Relaxed structures: PbZr0.25Ti0.75O3/SrZr0.25Ti0.75O3 on PbZr0.25Ti0.75O3(001)

Each layer is strained to the substrate's lattice, and an alloy is one ordered cell. In a superlattice, the layers' middles were held while the interfaces relaxed.

Bulk SrZr0.25Ti0.75O3, strained in its (001) plane, started from a⁻a⁻c⁻ tilts (SrZr0.25Ti0.75O3), relaxed in r2SCAN:
{"group": "P-1", "cell": {"a": 5.635, "b": 5.635, "c": 7.915, "alpha": 90.03, "beta": 90.16, "gamma": 90.0}, "sites": [["O", "2i", 0.0011, 0.97, 0.2593], ["O", "2i", 0.2185, 0.2977, 0.0139], ["O", "2i", 0.2451, 0.7446, 0.5133], ["O", "2i", 0.2554, 0.2449, 0.4863], ["O", "2i", 0.2976, 0.7814, 0.986], ["O", "2i", 0.4975, 0.4726, 0.7474], ["Sr", "2i", 0.0048, 0.4985, 0.7411], ["Sr", "2i", 0.4966, 0.9983, 0.259], ["Ti", "1b", 0, 0, 0.5], ["Ti", "1e", 0.5, 0.5, 0], ["Ti", "1h", 0.5, 0.5, 0.5], ["Zr", "1a", 0, 0, 0]]}

A superlattice of the two layers (72 O, 11 Pb, 13 Sr, 18 Ti and 6 Zr atoms), relaxed in r2SCAN:
120
Lattice="5.635 0 0 0 5.635 0 0.0007 -0.1453 47.7212" pbc="T T T"
Zr 0.01 0.028 0
O 3.989 1.221 0.048
O 4.393 3.936 0.045
Pb 2.829 0.273 2.038
O 2.708 2.703 2.017
Pb 5.562 2.999 2.065
O 0.104 5.455 2.07
O 4.208 1.28 3.882
O 4.242 4.084 3.928
Ti 0.005 0.107 3.997
Ti 2.781 2.937 3.973
O 1.409 1.307 4.055
O 1.401 4.126 4.098
Pb 2.834 0.183 5.943
O 5.477 5.531 5.918
O 2.96 2.652 5.983
Pb 5.553 2.962 5.951
O 1.67 4.37 7.86
O 1.227 1.654 7.96
Ti 2.812 2.791 7.999
O 4.396 3.928 8.037
Zr 5.629 5.608 7.999
O 3.954 1.212 8.137
O 2.678 2.873 10.019
Pb 0.02 2.792 10.055
O 0.127 5.512 10.073
Pb 2.804 5.573 10.074
O 4.254 1.409 11.859
O 1.444 1.328 12.029
Ti 2.809 2.777 11.998
O 4.174 4.227 11.967
Ti 5.627 5.595 11.998
O 1.364 4.146 12.137
Pb 2.814 -0.018 13.922
O 5.491 0.043 13.923
Pb 5.598 2.763 13.941
O 2.94 2.681 13.977
O 1.636 4.278 15.851
Zr 5.615 -0.028 16
O 1.292 1.544 15.96
Ti 2.783 2.801 15.975
O 4.403 3.876 16.017
O 3.972 1.165 16.083
Pb 2.772 0.214 18.05
O 2.797 2.692 18.021
Pb 5.446 2.937 18.067
O 0.064 5.402 18.08
O 4.192 1.227 19.937
Ti 5.613 0.067 19.999
Ti 2.744 2.882 20.027
O 4.249 4.043 19.989
O 1.406 1.282 20.053
O 1.45 4.138 20.129
Sr 2.781 0.047 21.938
Pb 5.455 2.908 21.945
O 5.505 5.472 21.917
O 2.959 2.675 21.982
O 1.701 4.339 23.89
Zr 5.606 -0.045 23.981
O 1.277 1.564 23.975
Ti 2.766 2.779 24.013
O 3.978 1.161 24.124
O 4.411 3.88 24.062
Sr 2.747 -0.072 26.028
Sr 5.574 2.745 26.022
O 2.703 2.801 25.986
O 0.171 5.482 26.035
O 4.291 1.352 27.816
Ti 5.504 -0.073 27.924
O 4.198 4.195 27.868
O 1.474 1.3 28.006
Ti 2.696 2.751 27.955
O 1.392 4.08 28.073
O 5.502 -0.079 29.841
Sr 2.773 -0.049 29.856
O 2.976 2.69 29.9
Sr 5.577 2.742 29.85
O 1.223 1.576 31.777
O 1.668 4.303 31.783
Ti 2.808 2.716 31.89
Zr 5.626 5.534 31.89
O 3.948 1.13 31.998
O 4.394 3.857 32.004
O 0.161 -0.097 33.942
Sr 0.002 2.691 33.941
O 2.655 2.721 33.89
Sr 2.801 5.502 33.939
O 4.248 1.328 35.742
O 4.189 4.142 35.741
Ti 2.811 2.705 35.848
Ti 5.628 5.523 35.848
O 1.433 1.269 35.956
O 1.373 4.083 35.954
Sr 2.82 -0.091 37.757
O 2.967 2.689 37.806
Sr 5.619 2.719 37.756
O 5.461 5.508 37.754
O 1.228 1.552 39.679
O 1.673 4.279 39.694
Ti 2.821 2.686 39.793
Zr 0.007 5.509 39.807
O 3.954 1.109 39.898
O 4.394 3.836 39.926
Sr 0.051 2.665 41.848
O 2.633 2.684 41.792
Sr 2.851 5.467 41.832
O 0.146 -0.114 41.853
O 4.209 1.299 43.628
O 4.173 4.082 43.621
Ti 2.934 2.684 43.719
Ti 0.118 5.501 43.778
O 1.395 1.238 43.884
O 1.363 4.077 43.864
Sr 2.858 -0.092 45.667
Sr 0.04 2.715 45.68
O 2.991 2.652 45.701
O 5.415 5.456 45.658
O 1.321 1.416 47.527
O 1.61 4.149 47.502
Ti 2.826 2.716 47.633
